Relaxed crystal structures

Tl2Ag2GeTe4 (Ibam), relaxed in r2SCAN+rVV10:
{"group": "Ibam", "cell": {"a": 5.914, "b": 12.773, "c": 14.6}, "sites": [["Tl", "8j", 0.2613, 0.3734, 0], ["Ag", "8g", 0, 0.2679, 0.25], ["Ge", "4a", 0, 0, 0.25], ["Te", "16k", 0.2318, 0.1118, 0.1344]]}
